Relaxed point defects in Tl3Pd5 (Cmcm)

Each is one defect in a periodic cell, named by the atoms that it adds and removes. Nearby atoms may have rearranged, and its site needn't be the most stable one. Unless it was free, the lattice is the bulk crystal's, which may come from another functional.

One Pd vacancy (Pd29Tl18), relaxed in r2SCAN:
47
Lattice="6.6725 -3.8793 -5.6879 0 -7.7587 -11.3758 6.6725 3.8793 -11.3758" pbc="T T T"
Tl 11.382 -6.305 -24.159
Pd 8.854 -5.212 -24.16
Pd 8.937 -7.773 -22.739
Pd 11.168 -6.443 -21.33
Tl 8.644 -5.337 -21.328
Pd 8.942 -7.78 -19.922
Pd 6.67 -3.88 -19.912
Pd 11.052 -3.858 -19.918
Tl 6.662 -6.827 -18.536
Pd 4.494 -5.17 -18.471
Pd 8.841 -5.21 -18.49
Tl 8.664 -2.45 -18.477
Pd 11.176 -1.301 -18.527
Pd 6.701 -3.897 -17.052
Pd 11.042 -3.881 -17.071
Tl 6.671 -8.696 -15.653
Tl 8.873 -5.362 -15.655
Tl 11.349 -1.435 -15.653
Tl 4.704 -5.314 -15.641
Pd 8.837 -2.578 -15.636
Tl 6.664 -0.921 -15.637
Pd 4.381 -7.755 -14.22
Pd 6.69 -3.889 -14.229
Pd 8.959 0.007 -14.218
Tl 6.669 -6.805 -12.793
Tl 1.996 -6.333 -12.801
Pd 4.498 -5.181 -12.794
Tl 4.681 -2.437 -12.778
Tl 8.657 -2.434 -12.801
Tl 6.664 0.92 -12.768
Pd 4.382 -7.727 -11.363
Pd 2.271 -3.893 -11.388
Pd 6.67 -3.846 -11.383
Tl 4.623 -5.1 -9.965
Pd 8.847 -2.545 -9.958
Tl 6.46 -1.213 -9.955
Pd 2.192 -6.447 -9.95
Pd 2.272 -3.891 -8.534
Pd 6.673 -3.846 -8.534
Pd 4.372 0 -8.534
Tl 4.681 -2.438 -7.133
Pd 2.181 -1.316 -7.141
Pd 2.29 -3.877 -5.691
Pd 6.668 -3.878 -5.693
Pd 4.382 0.002 -5.695
Pd 4.494 -2.559 -4.25
Tl 1.977 -1.433 -4.272
